Relaxed crystal structures

CaMg(CO3)2 (R-3), relaxed in HSE06:
{"group": "R-3", "cell": {"a": 4.809, "c": 16.086}, "sites": [["Ca", "3a", 0, 0, 0], ["Mg", "3b", 0, 0, 0.5], ["C", "6c", 0, 0, 0.2426], ["O", "18f", 0.0338, 0.2812, 0.2437]]}
